Relaxed structures from a DFT study of Bi on Cl's site in free-standing monolayer BiOCl

They can include metastable forms and reference structures, such as a clean host or a free molecule. Learned potentials proposed many of the starting structures, and made any amorphous part.

A slab (Bi51Cl49O50, charge +2), relaxed in r2SCAN+rVV10:
150
Lattice="19.2536 0 0 0 19.2536 0 0 0 21" pbc="T T F"
Cl 0.002 -0.002 7.193
Cl 7.699 -0.002 7.215
Cl 11.533 0.003 7.224
Cl 15.399 -0.001 7.203
Cl 11.535 3.846 7.222
Cl 3.861 3.857 7.214
Cl 7.691 3.854 7.218
Cl 15.41 3.856 7.21
Cl 19.249 3.852 7.201
Cl 0 7.7 7.213
Cl 3.856 7.69 7.217
Cl 7.678 7.678 7.222
Cl 11.544 7.693 7.214
Cl 15.416 7.692 7.222
Cl 0.005 11.533 7.225
Cl 3.847 11.534 7.224
Cl 7.691 11.545 7.215
Cl 11.546 11.547 7.223
Cl 15.405 11.543 7.217
Cl 0.003 15.4 7.204
Cl 3.857 15.413 7.213
Cl 7.691 15.416 7.223
Cl 11.542 15.404 7.217
Cl 15.401 15.399 7.217
Cl 3.855 19.248 7.204
Bi 1.93 1.927 8.518
Bi 5.804 1.904 8.546
Bi 17.303 1.907 8.531
Bi 1.904 5.805 8.543
Bi 5.787 5.787 8.547
Bi 1.905 17.304 8.534
Bi 9.627 1.919 8.578
Bi 13.472 1.919 8.576
Bi 9.653 5.793 8.562
Bi 13.477 5.775 8.577
Bi 17.318 5.78 8.561
Bi 1.92 9.627 8.579
Bi 9.635 9.634 8.584
Bi 13.474 9.629 8.585
Bi 17.306 9.648 8.568
Bi 5.793 9.652 8.563
Bi 1.919 13.472 8.578
Bi 5.776 13.475 8.579
Bi 9.63 13.473 8.585
Bi 13.476 13.474 8.585
Bi 17.321 13.475 8.581
Bi 5.781 17.315 8.563
Bi 9.648 17.304 8.568
Bi 13.475 17.32 8.58
Bi 17.314 17.314 8.562
O 1.922 0.007 9.808
O 13.478 -0.001 9.849
O 17.327 0 9.831
O 0.005 1.919 9.803
O 3.853 1.919 9.833
O 11.547 1.923 9.85
O 15.407 1.921 9.837
O 5.786 3.827 9.841
O 13.479 3.847 9.849
O 17.325 3.835 9.827
O 1.921 3.852 9.828
O 3.828 5.785 9.84
O 7.703 5.768 9.848
O 11.552 5.772 9.847
O 15.407 5.772 9.846
O 5.769 7.701 9.848
O 9.625 7.698 9.85
O 5.772 11.551 9.849
O 1.922 15.407 9.84
O 5.772 15.406 9.848
O 17.329 15.403 9.846
O 0 17.329 9.831
O 3.838 17.326 9.831
O 15.402 17.328 9.846
O 5.771 0.012 9.862
O 7.686 1.919 9.863
O 9.618 3.856 9.853
O 0.013 5.773 9.856
O 1.92 7.685 9.862
O 13.476 7.696 9.853
O 17.336 7.703 9.853
O 3.857 9.617 9.854
O 7.699 9.624 9.851
O 11.55 9.623 9.855
O 15.401 9.621 9.853
O 19.245 9.617 9.857
O 1.924 11.546 9.851
O 9.623 11.55 9.856
O 13.477 11.549 9.856
O 17.327 11.55 9.852
O 0.001 13.477 9.851
O 3.847 13.478 9.852
O 7.696 13.475 9.855
O 11.55 13.476 9.856
O 15.402 13.475 9.854
O 9.622 15.4 9.854
O 13.476 15.401 9.854
O 7.704 17.336 9.854
O 11.551 17.326 9.851
O 9.618 19.244 9.857
Bi 19.204 3.815 11.039
Bi 3.871 3.872 10.991
Bi 3.821 19.197 11.042
Bi 11.569 -0.001 11.128
Bi 11.569 3.843 11.125
Bi 7.763 3.902 11.081
Bi 15.394 3.85 11.108
Bi 7.715 7.714 11.124
Bi 11.555 7.701 11.118
Bi 15.387 7.698 11.124
Bi 19.201 7.75 11.084
Bi 3.901 7.76 11.082
Bi -0.001 11.567 11.129
Bi 3.844 11.566 11.127
Bi 7.702 11.553 11.119
Bi 11.553 11.552 11.127
Bi 15.399 11.553 11.122
Bi 3.849 15.391 11.112
Bi 7.699 15.386 11.125
Bi 11.554 15.398 11.122
Bi 15.4 15.4 11.12
Bi 19.247 15.403 11.109
Bi 7.755 19.199 11.085
Bi 15.402 19.248 11.107
Bi 19.242 19.246 11.065
Cl 9.632 1.928 12.492
Cl 13.477 1.927 12.484
Cl 17.384 1.925 12.522
Cl 5.752 5.749 12.483
Cl 17.343 5.74 12.482
Cl 9.597 5.751 12.486
Cl 13.484 5.761 12.485
Cl 1.929 9.628 12.492
Cl 5.752 9.594 12.487
Cl 9.611 9.61 12.487
Cl 13.479 9.612 12.487
Cl 17.348 9.6 12.488
Cl 1.928 13.477 12.486
Cl 5.761 13.484 12.486
Cl 9.612 13.478 12.487
Cl 13.478 13.477 12.486
Cl 17.339 13.479 12.484
Cl 5.742 17.346 12.485
Cl 9.602 17.348 12.488
Cl 13.479 17.338 12.484
Cl 1.922 17.387 12.52
Cl 17.349 17.35 12.477
Cl 4.626 1.974 13.409
Cl 1.964 4.736 13.356
Bi 2.08 2.186 13.807

A slab (Bi51Cl49O50, charge +2), relaxed in rev-vdW-DF2:
150
Lattice="19.3842 0 0 0 19.3842 0 0 0 21" pbc="T T F"
Cl 0.011 0.008 7.165
Cl 3.886 0.008 7.186
Cl 7.75 0.009 7.189
Cl 11.612 0.011 7.189
Cl 15.507 0.006 7.167
Cl 0.008 3.887 7.183
Cl 3.891 3.889 7.202
Cl 7.739 3.884 7.196
Cl 11.613 3.876 7.188
Cl 15.519 3.886 7.176
Cl 3.885 7.741 7.196
Cl 7.729 7.731 7.19
Cl 11.626 7.748 7.176
Cl 15.526 7.748 7.186
Cl 0.01 7.754 7.186
Cl 0.012 11.614 7.191
Cl 3.876 11.615 7.191
Cl 7.745 11.628 7.178
Cl 11.628 11.63 7.183
Cl 15.515 11.627 7.178
Cl 0.009 15.509 7.169
Cl 3.886 15.523 7.181
Cl 7.744 15.528 7.187
Cl 11.625 15.515 7.177
Cl 15.511 15.511 7.18
Bi 1.948 1.944 8.512
Bi 5.844 1.92 8.545
Bi 13.566 1.937 8.549
Bi 17.42 1.921 8.509
Bi 1.917 5.846 8.541
Bi 5.826 5.827 8.535
Bi 9.72 5.838 8.535
Bi 13.571 5.821 8.548
Bi 17.44 5.822 8.541
Bi 5.836 9.721 8.537
Bi 17.425 9.717 8.54
Bi 1.918 17.423 8.513
Bi 5.823 17.438 8.542
Bi 9.718 17.425 8.539
Bi 17.436 17.438 8.539
Bi 9.694 1.937 8.556
Bi 1.935 9.694 8.558
Bi 9.703 9.704 8.554
Bi 13.569 9.701 8.554
Bi 1.936 13.567 8.553
Bi 5.819 13.571 8.551
Bi 9.7 13.569 8.555
Bi 13.571 13.571 8.554
Bi 17.442 13.57 8.553
Bi 13.57 17.441 8.551
O 1.936 0.008 9.806
O 13.571 0.003 9.837
O 17.441 0.005 9.821
O 0.004 1.935 9.799
O 11.628 1.941 9.84
O 15.511 1.938 9.829
O 1.938 3.883 9.848
O 9.692 3.89 9.842
O 13.572 3.879 9.836
O 17.436 3.866 9.817
O 7.762 5.817 9.841
O 11.635 5.817 9.836
O 15.512 5.818 9.836
O 5.815 7.762 9.842
O 9.695 7.758 9.837
O 13.57 7.755 9.838
O 17.45 7.764 9.841
O 3.889 9.692 9.845
O 7.757 9.695 9.839
O 11.632 9.695 9.839
O 15.507 9.694 9.839
O 19.376 9.69 9.846
O 1.94 11.628 9.843
O 5.816 11.635 9.838
O 9.693 11.633 9.84
O 13.571 11.633 9.84
O 17.448 11.635 9.84
O 0.003 13.573 9.84
O 3.878 13.573 9.841
O 7.754 13.571 9.84
O 11.632 13.571 9.84
O 15.509 13.572 9.839
O 1.938 15.513 9.832
O 5.816 15.513 9.839
O 9.692 15.507 9.839
O 13.571 15.509 9.838
O 17.448 15.51 9.835
O 0.003 17.444 9.822
O 3.866 17.44 9.822
O 11.634 17.447 9.838
O 15.509 17.449 9.834
O 7.764 17.451 9.842
O 9.692 19.376 9.844
O 5.819 0.013 9.866
O 3.883 1.938 9.853
O 7.744 1.937 9.871
O 5.829 3.859 9.856
O 0.012 5.822 9.859
O 3.858 5.829 9.854
O 1.938 7.744 9.871
Bi 3.902 3.906 11.02
Bi 11.653 0.001 11.131
Bi 19.379 -0.001 11.082
Bi 19.328 3.836 11.058
Bi 7.83 3.939 11.094
Bi 11.653 3.876 11.128
Bi 15.498 3.883 11.113
Bi 3.937 7.827 11.096
Bi 7.774 7.775 11.129
Bi 11.637 7.76 11.12
Bi 15.491 7.757 11.127
Bi 19.325 7.812 11.093
Bi 7.759 11.637 11.122
Bi 11.636 11.636 11.127
Bi 15.506 11.636 11.124
Bi 0 11.651 11.133
Bi 3.875 11.651 11.132
Bi 3.881 15.495 11.117
Bi 7.758 15.491 11.128
Bi 11.636 15.506 11.123
Bi 15.506 15.507 11.123
Bi 19.378 15.511 11.112
Bi 3.846 19.319 11.06
Bi 7.819 19.326 11.093
Bi 15.508 19.38 11.109
Cl 9.692 1.945 12.511
Cl 13.568 1.945 12.498
Cl 17.508 1.94 12.55
Cl 5.797 5.795 12.512
Cl 9.675 5.804 12.504
Cl 13.577 5.808 12.498
Cl 17.457 5.79 12.5
Cl 1.946 9.692 12.513
Cl 5.804 9.675 12.505
Cl 9.683 9.684 12.499
Cl 13.573 9.685 12.498
Cl 17.46 9.679 12.503
Cl 1.945 13.571 12.501
Cl 5.807 13.579 12.5
Cl 9.684 13.574 12.498
Cl 13.572 13.573 12.496
Cl 17.457 13.574 12.497
Cl 1.935 17.514 12.544
Cl 5.788 17.465 12.503
Cl 9.679 17.461 12.503
Cl 13.573 17.458 12.496
Cl 17.468 17.471 12.491
Cl 1.917 4.702 13.4
Cl 4.542 1.934 13.46
Bi 1.979 2.132 13.835

A slab (Bi51Cl49O50, charge +1, net moment 3 μB), relaxed in r2SCAN+rVV10:
150
Lattice="19.2536 0 0 0 19.2536 0 0 0 21" pbc="T T F"
Cl 0 -0.001 7.275
Cl 3.851 -0.001 7.276
Cl 7.687 0.005 7.27
Cl 11.552 0.003 7.266
Cl 15.418 0.004 7.27
Cl 0 3.849 7.275
Cl 3.85 3.85 7.275
Cl 7.686 3.847 7.27
Cl 11.552 3.848 7.266
Cl 15.418 3.845 7.27
Cl 0.005 7.686 7.27
Cl 3.845 7.685 7.27
Cl 7.694 7.695 7.263
Cl 11.552 7.699 7.267
Cl 15.409 7.695 7.262
Cl 0.003 11.552 7.266
Cl 3.848 11.552 7.266
Cl 7.699 11.552 7.267
Cl 11.552 11.552 7.268
Cl 15.406 11.552 7.267
Cl 0.005 15.418 7.27
Cl 3.846 15.418 7.27
Cl 7.696 15.409 7.262
Cl 11.552 15.405 7.267
Cl 15.409 15.409 7.262
Bi 1.925 1.926 8.646
Bi 5.774 1.926 8.635
Bi 9.629 1.925 8.638
Bi 13.476 1.926 8.638
Bi 17.33 1.926 8.635
Bi 1.927 5.775 8.635
Bi 5.797 5.796 8.623
Bi 9.633 5.778 8.64
Bi 13.473 5.779 8.64
Bi 17.31 5.796 8.624
Bi 1.925 9.63 8.638
Bi 5.779 9.633 8.64
Bi 9.63 9.63 8.642
Bi 13.475 9.63 8.641
Bi 17.326 9.633 8.64
Bi 1.926 13.476 8.637
Bi 5.779 13.473 8.64
Bi 9.63 13.475 8.641
Bi 13.475 13.475 8.641
Bi 17.326 13.473 8.64
Bi 1.925 17.331 8.635
Bi 5.795 17.31 8.623
Bi 9.632 17.326 8.64
Bi 13.473 17.326 8.64
Bi 17.309 17.31 8.624
O 1.925 0.01 9.93
O 9.627 0.002 9.908
O 13.477 0.001 9.908
O 0.01 1.925 9.93
O 3.84 1.925 9.929
O 7.696 1.925 9.908
O 11.552 1.925 9.906
O 15.408 1.925 9.908
O 1.925 3.839 9.93
O 9.627 3.849 9.908
O 13.477 3.849 9.908
O 5.774 3.856 9.909
O 17.331 3.856 9.909
O 3.856 5.773 9.909
O 7.702 5.775 9.906
O 11.553 5.775 9.909
O 15.402 5.775 9.906
O 19.248 5.773 9.909
O 1.925 7.696 9.908
O 5.775 7.702 9.906
O 9.626 7.701 9.909
O 13.478 7.701 9.909
O 17.329 7.702 9.906
O 0.002 9.628 9.908
O 3.849 9.628 9.908
O 7.701 9.626 9.909
O 11.552 9.627 9.91
O 15.404 9.627 9.909
O 1.925 11.552 9.906
O 5.775 11.552 9.908
O 9.627 11.552 9.91
O 13.478 11.552 9.91
O 17.329 11.553 9.908
O 0.002 13.477 9.908
O 3.85 13.477 9.908
O 7.701 13.478 9.909
O 11.552 13.478 9.91
O 15.403 13.478 9.909
O 1.926 15.408 9.909
O 5.776 15.402 9.906
O 9.626 15.403 9.909
O 13.478 15.403 9.909
O 17.329 15.402 9.907
O 3.856 17.331 9.909
O 7.702 17.329 9.906
O 11.552 17.329 9.909
O 15.402 17.329 9.906
O 19.248 17.331 9.909
O 5.774 19.248 9.909
O 17.331 19.248 9.91
Bi 3.897 3.898 11.138
Bi 19.208 3.897 11.138
Bi 3.896 19.208 11.138
Bi 19.207 19.208 11.138
Bi 7.718 0.001 11.177
Bi 11.552 0 11.175
Bi 15.386 0.001 11.177
Bi 7.718 3.85 11.176
Bi 11.552 3.85 11.175
Bi 15.386 3.851 11.176
Bi 0 7.719 11.176
Bi 3.851 7.719 11.176
Bi 7.706 7.705 11.172
Bi 11.552 7.704 11.177
Bi 15.399 7.705 11.172
Bi 0 11.553 11.175
Bi 3.851 11.553 11.175
Bi 7.704 11.553 11.177
Bi 11.552 11.553 11.179
Bi 15.401 11.553 11.177
Bi 0.001 15.386 11.177
Bi 3.851 15.386 11.176
Bi 7.705 15.4 11.172
Bi 11.552 15.401 11.177
Bi 15.4 15.4 11.172
Cl 5.776 1.925 12.579
Cl 9.62 1.926 12.554
Cl 13.482 1.925 12.554
Cl 17.325 1.924 12.58
Cl 1.924 5.774 12.579
Cl 5.755 5.756 12.556
Cl 9.622 5.77 12.552
Cl 13.482 5.77 12.552
Cl 17.347 5.756 12.557
Cl 1.925 9.62 12.554
Cl 5.769 9.622 12.552
Cl 9.624 9.624 12.551
Cl 13.481 9.624 12.551
Cl 17.335 9.622 12.552
Cl 1.925 13.482 12.554
Cl 5.77 13.481 12.553
Cl 9.624 13.48 12.552
Cl 13.48 13.48 12.552
Cl 17.335 13.481 12.553
Cl 1.925 17.325 12.58
Cl 5.757 17.347 12.557
Cl 9.622 17.335 12.553
Cl 13.481 17.335 12.553
Cl 17.347 17.347 12.557
Bi 1.921 1.924 13.738

A slab (Bi51Cl49O50, charge +1, net moment 3 μB), relaxed in rev-vdW-DF2:
150
Lattice="19.3842 0 0 0 19.3842 0 0 0 21" pbc="T T F"
Cl 11.631 0.003 7.249
Cl 11.631 3.873 7.249
Cl 7.748 7.748 7.244
Cl 15.513 7.747 7.244
Cl 11.63 7.751 7.248
Cl 0.003 11.631 7.249
Cl 3.874 11.631 7.249
Cl 7.751 11.631 7.248
Cl 11.631 11.631 7.249
Cl 15.51 11.631 7.248
Cl 7.748 15.514 7.244
Cl 11.631 15.511 7.248
Cl 15.514 15.514 7.244
Cl 0.002 0.002 7.264
Cl 3.874 0.002 7.264
Cl 7.738 0.006 7.253
Cl 15.523 0.006 7.253
Cl 0.002 3.875 7.264
Cl 3.875 3.874 7.264
Cl 7.738 3.87 7.252
Cl 15.523 3.87 7.253
Cl 0.006 7.738 7.252
Cl 3.871 7.738 7.252
Cl 0.006 15.523 7.253
Cl 3.871 15.523 7.253
Bi 1.939 1.939 8.646
Bi 5.816 1.939 8.628
Bi 9.694 1.939 8.629
Bi 13.567 1.939 8.629
Bi 17.445 1.939 8.629
Bi 1.938 5.816 8.628
Bi 5.834 5.835 8.615
Bi 9.698 5.819 8.63
Bi 13.563 5.819 8.63
Bi 17.426 5.835 8.615
Bi 1.938 9.694 8.629
Bi 5.818 9.697 8.63
Bi 9.695 9.695 8.631
Bi 13.566 9.695 8.631
Bi 17.443 9.697 8.63
Bi 1.938 13.566 8.629
Bi 5.819 13.563 8.63
Bi 9.695 13.566 8.631
Bi 13.566 13.566 8.631
Bi 17.443 13.563 8.63
Bi 1.939 17.445 8.629
Bi 5.835 17.426 8.615
Bi 9.698 17.443 8.63
Bi 13.563 17.443 8.63
Bi 17.427 17.426 8.615
O 1.938 0.009 9.945
O 9.693 0.001 9.914
O 13.569 0.001 9.914
O 0.009 1.938 9.945
O 3.868 1.939 9.945
O 7.749 1.939 9.917
O 11.631 1.939 9.913
O 15.512 1.939 9.917
O 1.938 3.868 9.944
O 5.818 3.884 9.914
O 9.693 3.876 9.914
O 13.568 3.876 9.915
O 17.443 3.884 9.914
O 3.884 5.818 9.914
O 7.756 5.816 9.913
O 11.63 5.815 9.915
O 15.505 5.816 9.913
O 19.377 5.818 9.914
O 1.938 7.749 9.917
O 5.816 7.756 9.913
O 9.692 7.754 9.914
O 13.569 7.754 9.914
O 17.445 7.756 9.913
O 0.001 9.692 9.914
O 3.876 9.692 9.914
O 7.754 9.692 9.914
O 11.631 9.692 9.915
O 15.507 9.692 9.914
O 1.938 11.63 9.913
O 5.815 11.63 9.915
O 9.692 11.631 9.915
O 13.569 11.63 9.915
O 17.446 11.63 9.915
O 0.001 13.568 9.914
O 3.876 13.568 9.914
O 7.754 13.569 9.914
O 11.631 13.569 9.915
O 15.507 13.569 9.914
O 1.939 15.511 9.917
O 5.816 15.505 9.913
O 9.692 15.507 9.914
O 13.569 15.507 9.914
O 17.446 15.505 9.913
O 3.884 17.443 9.914
O 7.756 17.446 9.913
O 11.631 17.446 9.915
O 15.506 17.445 9.913
O 19.377 17.443 9.914
O 5.818 19.377 9.914
O 17.443 19.377 9.914
Bi 7.773 -0.001 11.198
Bi 11.631 0.001 11.197
Bi 15.489 -0.002 11.198
Bi 3.926 3.925 11.163
Bi 7.772 3.879 11.198
Bi 11.631 3.877 11.197
Bi 15.489 3.879 11.198
Bi 19.335 3.925 11.162
Bi -0.002 7.772 11.198
Bi 3.878 7.772 11.198
Bi 7.758 7.758 11.194
Bi 11.631 7.757 11.198
Bi 15.503 7.758 11.194
Bi 0 11.63 11.197
Bi 3.877 11.63 11.197
Bi 7.756 11.63 11.198
Bi 11.631 11.63 11.2
Bi 15.505 11.63 11.198
Bi -0.002 15.488 11.198
Bi 3.879 15.488 11.198
Bi 7.758 15.503 11.194
Bi 11.631 15.505 11.198
Bi 15.503 15.503 11.194
Bi 3.926 19.335 11.163
Bi 19.336 19.335 11.162
Cl 5.806 1.939 12.615
Cl 9.688 1.938 12.585
Cl 13.573 1.938 12.585
Cl 17.454 1.939 12.615
Cl 1.938 5.807 12.615
Cl 5.8 5.799 12.59
Cl 9.688 5.808 12.583
Cl 13.573 5.809 12.583
Cl 17.462 5.799 12.59
Cl 1.939 9.688 12.585
Cl 5.809 9.688 12.583
Cl 9.69 9.69 12.581
Cl 13.571 9.69 12.581
Cl 17.452 9.688 12.583
Cl 1.939 13.573 12.585
Cl 5.809 13.574 12.583
Cl 9.69 13.572 12.581
Cl 13.571 13.572 12.581
Cl 17.453 13.573 12.583
Cl 1.938 17.454 12.615
Cl 5.8 17.462 12.589
Cl 9.688 17.453 12.583
Cl 13.573 17.452 12.583
Cl 17.462 17.462 12.59
Bi 1.938 1.941 13.756

A slab (Bi51Cl49O50, net moment 2 μB), relaxed in r2SCAN+rVV10:
150
Lattice="19.2536 0 0 0 19.2536 0 0 0 21" pbc="T T F"
Cl 0.001 0.001 7.399
Cl 3.859 0.022 7.399
Cl 7.698 0.01 7.391
Cl 11.549 0.006 7.392
Cl 15.381 0.018 7.374
Cl 3.844 3.844 7.394
Cl 0.023 3.858 7.399
Cl 7.695 3.852 7.392
Cl 11.55 3.859 7.391
Cl 15.4 3.863 7.392
Cl 0.01 7.698 7.391
Cl 3.852 7.695 7.392
Cl 7.695 7.695 7.389
Cl 11.55 7.702 7.39
Cl 15.409 7.699 7.392
Cl 0.006 11.55 7.392
Cl 3.859 11.55 7.392
Cl 7.702 11.55 7.391
Cl 11.547 11.547 7.391
Cl 15.403 11.547 7.392
Cl 0.018 15.381 7.374
Cl 3.864 15.4 7.392
Cl 7.699 15.409 7.393
Cl 11.547 15.403 7.392
Cl 15.39 15.39 7.395
Bi 1.94 1.941 8.761
Bi 5.79 1.922 8.769
Bi 9.636 1.926 8.779
Bi 13.483 1.924 8.777
Bi 17.317 1.901 8.787
Bi 1.922 5.79 8.769
Bi 5.79 5.79 8.773
Bi 9.634 5.779 8.779
Bi 13.476 5.78 8.776
Bi 17.322 5.775 8.777
Bi 1.926 9.637 8.779
Bi 5.779 9.634 8.779
Bi 9.63 9.63 8.779
Bi 13.478 9.631 8.779
Bi 17.329 9.634 8.779
Bi 1.923 13.483 8.777
Bi 5.78 13.476 8.776
Bi 9.631 13.479 8.779
Bi 13.481 13.482 8.776
Bi 17.326 13.489 8.778
Bi 1.901 17.317 8.787
Bi 5.775 17.322 8.777
Bi 9.634 17.329 8.779
Bi 13.489 17.326 8.778
Bi 17.355 17.355 8.805
O 5.786 0.007 10.039
O 9.632 0.003 10.043
O 13.483 0.002 10.039
O 17.277 0.012 10.019
O 3.849 1.932 10.045
O 7.706 1.931 10.044
O 11.555 1.929 10.046
O 15.396 1.943 10.049
O 1.932 3.849 10.046
O 5.778 3.854 10.045
O 9.63 3.854 10.044
O 13.475 3.861 10.046
O 17.325 3.854 10.05
O 0.007 5.786 10.04
O 3.854 5.778 10.045
O 7.702 5.777 10.044
O 11.552 5.783 10.044
O 15.403 5.78 10.045
O 1.93 7.706 10.044
O 5.777 7.702 10.043
O 9.625 7.703 10.046
O 13.48 7.705 10.046
O 17.331 7.703 10.044
O 0.002 9.632 10.044
O 3.854 9.63 10.044
O 7.702 9.625 10.046
O 11.551 9.626 10.043
O 15.406 9.627 10.043
O 13.475 11.549 10.045
O 1.929 11.555 10.046
O 5.783 11.552 10.044
O 9.626 11.551 10.043
O 17.329 11.556 10.043
O 0.002 13.484 10.04
O 3.861 13.476 10.046
O 7.705 13.48 10.047
O 11.549 13.476 10.045
O 15.399 13.474 10.044
O 1.943 15.396 10.049
O 5.78 15.404 10.044
O 9.627 15.406 10.043
O 13.473 15.399 10.044
O 0.012 17.278 10.019
O 3.854 17.325 10.049
O 7.703 17.331 10.044
O 11.556 17.329 10.044
O 1.938 0.007 10.053
O 0.007 1.938 10.053
O 17.317 15.397 10.054
O 15.397 17.318 10.054
Bi 3.868 0 11.294
Bi 7.715 -0.001 11.308
Bi 11.569 0 11.309
Bi -0.001 3.869 11.294
Bi 3.876 3.877 11.283
Bi 7.716 3.852 11.31
Bi 11.559 3.851 11.314
Bi 15.395 3.857 11.307
Bi -0.001 7.716 11.309
Bi 3.852 7.716 11.31
Bi 7.707 7.707 11.31
Bi 11.555 7.705 11.311
Bi 15.404 7.709 11.308
Bi 0 11.57 11.309
Bi 3.851 11.559 11.314
Bi 7.705 11.555 11.311
Bi 11.555 11.555 11.309
Bi 15.405 11.559 11.31
Bi 3.857 15.395 11.307
Bi 7.709 15.404 11.308
Bi 11.558 15.405 11.31
Bi 15.405 15.405 11.318
Bi 19.244 15.431 11.302
Bi 15.431 19.244 11.302
Bi 0.129 0.129 11.416
Cl 5.778 1.928 12.711
Cl 9.625 1.931 12.697
Cl 13.463 1.943 12.699
Cl 17.337 1.917 12.718
Cl 1.928 5.778 12.711
Cl 5.758 5.758 12.699
Cl 9.621 5.776 12.7
Cl 13.476 5.782 12.701
Cl 17.349 5.771 12.701
Cl 1.932 9.625 12.698
Cl 5.776 9.621 12.7
Cl 9.622 9.622 12.699
Cl 13.477 9.623 12.698
Cl 17.334 9.624 12.697
Cl 1.943 13.463 12.699
Cl 5.782 13.476 12.7
Cl 9.623 13.477 12.698
Cl 13.466 13.466 12.7
Cl 17.32 13.462 12.7
Cl 1.917 17.336 12.718
Cl 5.771 17.349 12.7
Cl 9.624 17.334 12.697
Cl 13.461 17.32 12.7
Cl 17.31 17.31 12.697
Bi 1.875 1.871 13.626

A slab (Bi51Cl49O50, net moment 2 μB), relaxed in rev-vdW-DF2:
150
Lattice="19.3842 0 0 0 19.3842 0 0 0 21" pbc="T T F"
Cl 0.004 0.004 7.363
Cl 3.878 0.003 7.364
Cl 7.763 0.002 7.365
Cl 11.631 0 7.373
Cl 15.501 0.002 7.364
Cl 0.004 3.878 7.364
Cl 3.878 3.877 7.364
Cl 7.762 3.878 7.366
Cl 11.631 3.88 7.373
Cl 15.501 3.879 7.365
Cl 0.002 7.763 7.365
Cl 3.878 7.762 7.365
Cl 7.755 7.755 7.375
Cl 11.631 7.756 7.374
Cl 15.508 7.756 7.375
Cl 0 11.632 7.373
Cl 3.881 11.631 7.373
Cl 7.756 11.631 7.375
Cl 11.631 11.631 7.375
Cl 15.507 11.631 7.374
Cl 0.002 15.501 7.364
Cl 3.879 15.5 7.365
Cl 7.756 15.508 7.375
Cl 11.631 15.507 7.374
Cl 15.508 15.508 7.374
Bi 1.938 1.938 8.722
Bi 5.832 1.94 8.755
Bi 9.696 1.939 8.768
Bi 13.567 1.94 8.768
Bi 17.431 1.939 8.755
Bi 1.94 5.832 8.755
Bi 5.813 5.813 8.771
Bi 9.694 5.818 8.769
Bi 13.57 5.817 8.768
Bi 17.45 5.813 8.77
Bi 1.939 9.696 8.768
Bi 5.818 9.694 8.769
Bi 9.693 9.694 8.77
Bi 13.57 9.693 8.77
Bi 17.446 9.694 8.768
Bi 1.94 13.567 8.768
Bi 5.817 13.57 8.768
Bi 9.693 13.571 8.77
Bi 13.57 13.57 8.77
Bi 17.446 13.569 8.768
Bi 1.939 17.431 8.755
Bi 9.694 17.446 8.768
Bi 13.569 17.446 8.768
Bi 17.449 17.449 8.77
Bi 5.813 17.451 8.77
O 1.939 0.006 10.026
O 5.829 0.009 10.038
O 9.694 -0.001 10.048
O 13.57 -0.001 10.048
O 17.435 0.008 10.037
O 0.006 1.939 10.026
O 3.873 1.939 10.026
O 7.759 1.94 10.047
O 15.504 1.94 10.047
O 1.939 3.873 10.026
O 5.829 3.87 10.037
O 9.694 3.88 10.048
O 13.569 3.88 10.048
O 17.435 3.871 10.037
O 0.009 5.829 10.038
O 3.87 5.829 10.037
O 7.754 5.818 10.05
O 11.632 5.819 10.05
O 15.509 5.818 10.05
O 1.94 7.759 10.047
O 5.818 7.754 10.05
O 17.446 7.755 10.05
O -0.001 9.694 10.048
O 3.88 9.694 10.048
O 5.819 11.632 10.05
O 17.445 11.632 10.05
O -0.001 13.57 10.048
O 3.88 13.57 10.048
O 1.94 15.504 10.047
O 5.818 15.509 10.05
O 17.445 15.509 10.049
O 0.008 17.435 10.037
O 3.871 17.435 10.037
O 7.755 17.446 10.05
O 11.632 17.445 10.05
O 15.509 17.445 10.049
O 11.632 1.94 10.05
O 9.692 7.755 10.052
O 13.571 7.755 10.051
O 7.755 9.692 10.052
O 11.632 9.693 10.051
O 15.508 9.693 10.052
O 1.94 11.632 10.05
O 9.693 11.632 10.051
O 13.57 11.632 10.051
O 7.755 13.571 10.051
O 11.632 13.57 10.051
O 15.508 13.571 10.052
O 9.693 15.508 10.052
O 13.571 15.508 10.052
Bi 0.026 0.026 11.319
Bi 3.85 0.027 11.319
Bi 7.751 -0.002 11.324
Bi 11.631 0.001 11.332
Bi 3.849 3.849 11.319
Bi 0.027 3.851 11.318
Bi 7.751 3.881 11.323
Bi 11.631 3.878 11.332
Bi 15.511 3.88 11.323
Bi 3.881 7.751 11.324
Bi 7.756 7.756 11.332
Bi 11.632 7.754 11.332
Bi 15.508 7.755 11.331
Bi 19.382 7.752 11.324
Bi 0.001 11.632 11.332
Bi 3.878 11.632 11.332
Bi 7.754 11.632 11.332
Bi 11.632 11.632 11.331
Bi 15.509 11.631 11.332
Bi 3.88 15.512 11.323
Bi 7.755 15.508 11.331
Bi 11.631 15.509 11.332
Bi 15.507 15.507 11.331
Bi 19.382 15.511 11.323
Bi 15.511 19.382 11.323
Cl 5.799 1.94 12.737
Cl 9.697 1.94 12.724
Cl 13.566 1.94 12.724
Cl 17.467 1.94 12.737
Cl 1.94 5.798 12.738
Cl 5.805 5.805 12.721
Cl 9.693 5.818 12.726
Cl 13.57 5.818 12.726
Cl 17.459 5.805 12.722
Cl 1.94 9.697 12.725
Cl 5.818 9.693 12.726
Cl 9.692 9.692 12.728
Cl 13.57 9.693 12.728
Cl 17.446 9.693 12.726
Cl 1.94 13.566 12.724
Cl 5.818 13.57 12.726
Cl 9.692 13.57 12.728
Cl 13.57 13.57 12.728
Cl 17.447 13.57 12.727
Cl 9.693 17.446 12.726
Cl 13.57 17.447 12.727
Cl 1.941 17.466 12.737
Cl 5.805 17.459 12.721
Cl 17.459 17.459 12.722
Bi 1.945 1.94 13.637
